Relaxed structures: Fm-3m LiF(100) on Fm-3m KBr(110)

12 cells of LiF(100) on 3 of KBr(110), with [010] along [1-1-2]; the film is strained by +1.1% and −4.7% in the plane and +1.6% along its normal. The learned potential PET-MAD placed the film on the substrate, for up to three pairs of terminations. DFT then relaxed up to 6 Å on each side of the interface, with the rest of the substrate held and the rest of the film rigid, and the same atoms of each slab alone.

The interface (24 Br, 108 F, 24 K and 108 Li atoms), relaxed in r2SCAN+rVV10:
264
Lattice="4.6282 6.5452 0 -9.2563 6.5452 0 0 0 50.4" pbc="T T F"
Br -6.93 6.542 7.637
Br -2.302 6.542 7.637
Br 2.326 6.542 7.637
K -2.32 3.267 7.7
K 2.308 3.267 7.7
K -2.32 9.812 7.7
Br -4.631 3.275 9.908
Br -0.002 3.275 9.908
K -9.251 6.546 9.872
K -4.623 6.546 9.872
K 0.005 6.546 9.872
Br -4.631 9.82 9.908
K -2.314 3.273 12.234
K 2.314 3.273 12.234
Br -6.942 6.545 12.234
Br -2.314 6.545 12.234
Br 2.314 6.545 12.234
K -2.314 9.818 12.234
K 0 0 14.548
Br -4.628 3.273 14.548
Br 0 3.273 14.548
K -4.628 6.545 14.548
K 0 6.545 14.548
Br -4.628 9.818 14.548
K -2.314 3.273 16.862
K 2.314 3.273 16.862
Br -6.942 6.545 16.862
Br -2.314 6.545 16.862
Br 2.314 6.545 16.862
K -2.314 9.818 16.862
K 0 0 19.176
Br -4.628 3.273 19.176
Br 0 3.273 19.176
K -4.628 6.545 19.176
K 0 6.545 19.176
Br -4.628 9.818 19.176
K -2.316 3.267 21.46
K 2.308 3.268 21.51
Br -6.954 6.542 21.54
Br -2.302 6.544 21.526
Br 2.302 6.533 21.537
K -2.306 9.812 21.494
Br -4.585 3.256 23.695
Br -0.059 3.288 23.698
Br -4.606 9.796 23.724
K -4.622 6.544 23.763
K -0.002 6.545 23.831
K 4.599 6.527 23.806
Li -3.525 3.152 26.36
Li -0.803 3.65 26.357
F 3.071 5.884 26.442
F -8.148 6.423 26.394
F -5.428 6.938 26.417
F -2.342 4.789 26.539
F 0.358 5.362 26.485
F -2.751 7.481 26.486
F -0.049 7.995 26.537
Li -4.259 8.658 26.511
Li -1.553 9.165 26.522
F -1.976 2.031 26.564
Li 1.865 4.197 26.564
Li -6.96 8.071 26.632
F -3.1 10.243 26.649
Li -4.691 11.251 26.59
Li -0.407 1 26.722
F 0.739 2.574 26.69
F -5.046 4.262 26.674
Li -6.619 5.296 26.651
Li -3.892 5.839 26.736
Li -1.224 6.392 26.729
Li 1.54 6.975 26.702
F -5.848 9.674 26.683
F -0.431 0.937 28.62
Li -1.962 2.088 28.58
Li 0.736 2.616 28.608
F -3.508 3.133 28.631
F -0.808 3.692 28.63
Li -5.055 4.203 28.603
F 1.893 4.253 28.616
Li -2.358 4.728 28.59
F -6.595 5.347 28.613
Li 0.334 5.295 28.605
Li 3.045 5.849 28.634
F -3.884 5.881 28.623
F -1.198 6.409 28.613
F 1.51 6.948 28.605
Li -5.429 6.966 28.636
Li -2.732 7.525 28.613
F -6.983 8.017 28.618
Li -0.022 8.072 28.59
F -4.283 8.577 28.61
F -1.58 9.122 28.614
Li -5.825 9.68 28.605
Li -3.123 10.217 28.595
F -4.66 11.341 28.604
Li -8.14 6.407 28.662
Li -0.429 0.961 30.642
F -1.964 2.045 30.637
F 0.737 2.592 30.633
Li -3.508 3.136 30.629
Li -0.813 3.684 30.63
F -5.054 4.23 30.633
Li 1.887 4.231 30.637
F -2.352 4.775 30.638
Li -6.591 5.317 30.64
F 0.349 5.322 30.635
Li -3.889 5.863 30.637
F 3.049 5.864 30.637
F -8.138 6.41 30.641
Li -1.195 6.409 30.632
F -5.436 6.957 30.639
Li 1.504 6.96 30.632
F -2.736 7.503 30.637
Li -6.979 8.048 30.64
F -0.037 8.044 30.633
Li -4.278 8.592 30.634
Li -1.578 9.134 30.632
F -5.822 9.684 30.629
F -3.123 10.23 30.628
Li -4.666 11.314 30.639
F -0.423 0.956 32.655
Li -1.966 2.047 32.655
Li 0.734 2.592 32.655
F -3.508 3.138 32.655
F -0.809 3.683 32.655
Li -5.051 4.229 32.655
F 1.891 4.229 32.655
Li -2.351 4.774 32.655
F -6.594 5.32 32.655
Li 0.348 5.32 32.655
F -3.894 5.865 32.655
Li 3.048 5.865 32.655
Li -8.137 6.411 32.655
F -1.194 6.411 32.655
Li -5.437 6.956 32.655
F 1.505 6.956 32.655
Li -2.737 7.502 32.655
F -6.98 8.047 32.655
Li -0.037 8.047 32.655
F -4.28 8.592 32.655
F -1.58 9.138 32.655
Li -5.822 9.683 32.655
Li -3.123 10.229 32.655
F -4.665 11.319 32.655
Li -0.423 0.956 34.67
F -1.966 2.047 34.67
F 0.734 2.592 34.67
Li -3.508 3.138 34.67
Li -0.809 3.683 34.67
F -5.051 4.229 34.67
Li 1.891 4.229 34.67
F -2.351 4.774 34.67
Li -6.594 5.32 34.67
F 0.348 5.32 34.67
Li -3.894 5.865 34.67
F 3.048 5.865 34.67
F -8.137 6.411 34.67
Li -1.194 6.411 34.67
F -5.437 6.956 34.67
Li 1.505 6.956 34.67
F -2.737 7.502 34.67
Li -6.98 8.047 34.67
F -0.037 8.047 34.67
Li -4.28 8.592 34.67
Li -1.58 9.138 34.67
F -5.822 9.683 34.67
F -3.123 10.229 34.67
Li -4.665 11.319 34.67
F -0.423 0.956 36.686
Li -1.966 2.047 36.686
Li 0.734 2.592 36.686
F -3.508 3.138 36.686
F -0.809 3.683 36.686
Li -5.051 4.229 36.686
F 1.891 4.229 36.686
Li -2.351 4.774 36.686
F -6.594 5.32 36.686
Li 0.348 5.32 36.686
F -3.894 5.865 36.686
Li 3.048 5.865 36.686
Li -8.137 6.411 36.686
F -1.194 6.411 36.686
Li -5.437 6.956 36.686
F 1.505 6.956 36.686
Li -2.737 7.502 36.686
F -6.98 8.047 36.686
Li -0.037 8.047 36.686
F -4.28 8.592 36.686
F -1.58 9.138 36.686
Li -5.822 9.683 36.686
Li -3.123 10.229 36.686
F -4.665 11.319 36.686
Li -0.423 0.956 38.702
F -1.966 2.047 38.702
F 0.734 2.592 38.702
Li -3.508 3.138 38.702
Li -0.809 3.683 38.702
F -5.051 4.229 38.702
Li 1.891 4.229 38.702
F -2.351 4.774 38.702
Li -6.594 5.32 38.702
F 0.348 5.32 38.702
Li -3.894 5.865 38.702
F 3.048 5.865 38.702
F -8.137 6.411 38.702
Li -1.194 6.411 38.702
F -5.437 6.956 38.702
Li 1.505 6.956 38.702
F -2.737 7.502 38.702
Li -6.98 8.047 38.702
F -0.037 8.047 38.702
Li -4.28 8.592 38.702
Li -1.58 9.138 38.702
F -5.822 9.683 38.702
F -3.123 10.229 38.702
Li -4.665 11.319 38.702
F -0.421 0.956 40.72
Li -1.962 2.051 40.727
Li 0.738 2.596 40.727
F -3.507 3.137 40.72
F -0.807 3.683 40.72
Li -5.047 4.232 40.727
F 1.893 4.228 40.72
Li -2.347 4.778 40.727
F -6.592 5.319 40.72
Li 0.352 5.323 40.727
F -3.892 5.865 40.72
Li 3.052 5.869 40.727
Li -8.133 6.414 40.727
F -1.192 6.41 40.72
Li -5.433 6.96 40.727
F 1.507 6.955 40.72
Li -2.733 7.505 40.727
F -6.978 8.046 40.72
Li -0.033 8.05 40.727
F -4.278 8.592 40.72
F -1.578 9.137 40.72
Li -5.819 9.687 40.727
Li -3.119 10.232 40.727
F -4.664 11.319 40.72
Li -0.421 0.954 42.688
Li -3.506 3.135 42.688
Li -0.806 3.681 42.688
Li 1.893 4.226 42.688
Li -6.592 5.317 42.688
Li -3.892 5.863 42.688
Li -1.192 6.408 42.688
Li 1.508 6.954 42.688
Li -6.977 8.044 42.688
Li -4.277 8.59 42.688
Li -1.578 9.135 42.688
Li -4.663 11.317 42.688
F -1.962 2.047 42.77
F 0.738 2.592 42.77
F -5.047 4.229 42.77
F -2.347 4.774 42.77
F 0.352 5.32 42.77
F 3.052 5.865 42.77
F -8.133 6.41 42.77
F -5.433 6.956 42.77
F -2.733 7.501 42.77
F -0.033 8.047 42.77
F -5.818 9.683 42.77
F -3.119 10.229 42.77

The strained slab of Fm-3m LiF(100) alone (108 F and 108 Li atoms), relaxed in r2SCAN+rVV10:
216
Lattice="4.6282 6.5452 0 -9.2563 6.5452 0 0 0 30.24" pbc="T T F"
F -1.965 2.046 7.033
F 0.735 2.592 7.033
F -5.05 4.228 7.032
F -2.35 4.773 7.032
F 0.35 5.319 7.032
F 3.049 5.864 7.032
F -8.136 6.41 7.033
F -5.436 6.955 7.032
F -2.736 7.501 7.032
F -0.037 8.046 7.032
F -5.822 9.682 7.033
F -3.122 10.228 7.032
Li -0.423 0.953 7.092
Li -3.509 3.135 7.091
Li -0.807 3.682 7.092
Li 1.893 4.229 7.092
Li -6.594 5.317 7.091
Li -3.894 5.862 7.092
Li -1.194 6.409 7.092
Li 1.506 6.953 7.092
Li -6.98 8.045 7.093
Li -4.28 8.589 7.092
Li -1.581 9.135 7.092
Li -4.666 11.317 7.093
F -0.423 0.956 9.072
Li -1.966 2.044 9.059
Li 0.733 2.591 9.06
F -3.508 3.137 9.071
F -0.808 3.683 9.071
Li -5.052 4.227 9.06
F 1.892 4.229 9.072
Li -2.352 4.772 9.059
F -6.594 5.319 9.071
Li 0.348 5.318 9.059
F -3.894 5.864 9.071
Li 3.046 5.863 9.066
Li -8.138 6.409 9.059
F -1.194 6.41 9.071
Li -5.438 6.954 9.059
F 1.506 6.955 9.071
Li -2.738 7.5 9.06
F -6.979 8.046 9.071
Li -0.038 8.046 9.059
F -4.28 8.592 9.072
F -1.58 9.137 9.071
Li -5.823 9.682 9.06
Li -3.123 10.228 9.061
F -4.665 11.319 9.072
Li -0.424 0.956 11.088
F -1.966 2.047 11.088
F 0.734 2.593 11.088
Li -3.51 3.136 11.088
Li -0.81 3.683 11.088
F -5.051 4.229 11.088
Li 1.889 4.227 11.088
F -2.352 4.774 11.088
Li -6.595 5.318 11.088
F 0.348 5.32 11.088
Li -3.895 5.864 11.088
F 3.048 5.865 11.088
F -8.137 6.411 11.088
Li -1.196 6.409 11.086
F -5.437 6.956 11.088
Li 1.503 6.955 11.089
F -2.737 7.502 11.088
Li -6.981 8.045 11.089
F -0.037 8.047 11.088
Li -4.282 8.591 11.087
Li -1.581 9.136 11.088
F -5.823 9.683 11.088
F -3.123 10.229 11.088
Li -4.667 11.317 11.088
F -0.424 0.957 13.105
Li -1.967 2.048 13.105
Li 0.733 2.593 13.105
F -3.51 3.139 13.105
F -0.81 3.684 13.105
Li -5.052 4.229 13.105
F 1.89 4.229 13.105
Li -2.353 4.775 13.105
F -6.595 5.32 13.105
Li 0.347 5.32 13.105
F -3.895 5.866 13.105
Li 3.047 5.866 13.105
Li -8.138 6.411 13.105
F -1.196 6.411 13.105
Li -5.438 6.957 13.105
F 1.504 6.957 13.105
Li -2.738 7.502 13.105
F -6.981 8.047 13.105
Li -0.038 8.047 13.105
F -4.281 8.593 13.105
F -1.581 9.138 13.105
Li -5.824 9.684 13.105
Li -3.124 10.229 13.105
F -4.667 11.32 13.105
Li -0.424 0.957 15.121
F -1.967 2.048 15.121
F 0.733 2.593 15.121
Li -3.51 3.139 15.121
Li -0.81 3.684 15.121
F -5.052 4.229 15.121
Li 1.89 4.229 15.121
F -2.353 4.775 15.121
Li -6.595 5.32 15.121
F 0.347 5.32 15.121
Li -3.895 5.866 15.121
F 3.047 5.866 15.121
F -8.138 6.411 15.121
Li -1.196 6.411 15.121
F -5.438 6.957 15.121
Li 1.504 6.957 15.121
F -2.738 7.502 15.121
Li -6.981 8.047 15.121
F -0.038 8.047 15.121
Li -4.281 8.593 15.121
Li -1.581 9.138 15.121
F -5.824 9.684 15.121
F -3.124 10.229 15.121
Li -4.667 11.32 15.121
F -0.424 0.957 17.136
Li -1.967 2.048 17.136
Li 0.733 2.593 17.136
F -3.51 3.139 17.136
F -0.81 3.684 17.136
Li -5.052 4.229 17.136
F 1.89 4.229 17.136
Li -2.353 4.775 17.136
F -6.595 5.32 17.136
Li 0.347 5.32 17.136
F -3.895 5.866 17.136
Li 3.047 5.866 17.136
Li -8.138 6.411 17.136
F -1.196 6.411 17.136
Li -5.438 6.957 17.136
F 1.504 6.957 17.136
Li -2.738 7.502 17.136
F -6.981 8.047 17.136
Li -0.038 8.047 17.136
F -4.281 8.593 17.136
F -1.581 9.138 17.136
Li -5.824 9.684 17.136
Li -3.124 10.229 17.136
F -4.667 11.32 17.136
Li -0.424 0.957 19.152
F -1.967 2.048 19.152
F 0.733 2.593 19.152
Li -3.51 3.139 19.152
Li -0.81 3.684 19.152
F -5.052 4.229 19.152
Li 1.89 4.229 19.152
F -2.353 4.775 19.152
Li -6.595 5.32 19.152
F 0.347 5.32 19.152
Li -3.895 5.866 19.152
F 3.047 5.866 19.152
F -8.138 6.411 19.152
Li -1.196 6.411 19.152
F -5.438 6.957 19.152
Li 1.504 6.957 19.152
F -2.738 7.502 19.152
Li -6.981 8.047 19.152
F -0.038 8.047 19.152
Li -4.281 8.593 19.152
Li -1.581 9.138 19.152
F -5.824 9.684 19.152
F -3.124 10.229 19.152
Li -4.667 11.32 19.152
F -0.422 0.956 21.171
Li -1.963 2.051 21.177
Li 0.737 2.597 21.177
F -3.508 3.138 21.171
F -0.808 3.683 21.171
Li -5.048 4.233 21.177
F 1.892 4.229 21.171
Li -2.349 4.778 21.177
F -6.593 5.32 21.171
Li 0.351 5.324 21.177
F -3.893 5.865 21.171
Li 3.051 5.869 21.177
Li -8.134 6.415 21.177
F -1.194 6.411 21.171
Li -5.434 6.96 21.177
F 1.506 6.956 21.171
Li -2.734 7.506 21.177
F -6.979 8.047 21.171
Li -0.035 8.051 21.177
F -4.279 8.592 21.171
F -1.579 9.138 21.171
Li -5.82 9.687 21.177
Li -3.12 10.233 21.177
F -4.665 11.319 21.171
Li -0.422 0.954 23.139
Li -3.507 3.136 23.139
Li -0.808 3.682 23.139
Li 1.892 4.227 23.139
Li -6.593 5.318 23.139
Li -3.893 5.863 23.139
Li -1.193 6.409 23.139
Li 1.506 6.954 23.139
Li -6.978 8.045 23.139
Li -4.279 8.591 23.139
Li -1.579 9.136 23.139
Li -4.664 11.318 23.139
F -1.963 2.048 23.221
F 0.737 2.593 23.221
F -5.048 4.229 23.221
F -2.349 4.775 23.221
F 0.351 5.32 23.221
F 3.051 5.866 23.221
F -8.134 6.411 23.221
F -5.434 6.956 23.221
F -2.734 7.502 23.221
F -0.035 8.047 23.221
F -5.82 9.684 23.221
F -3.12 10.229 23.221
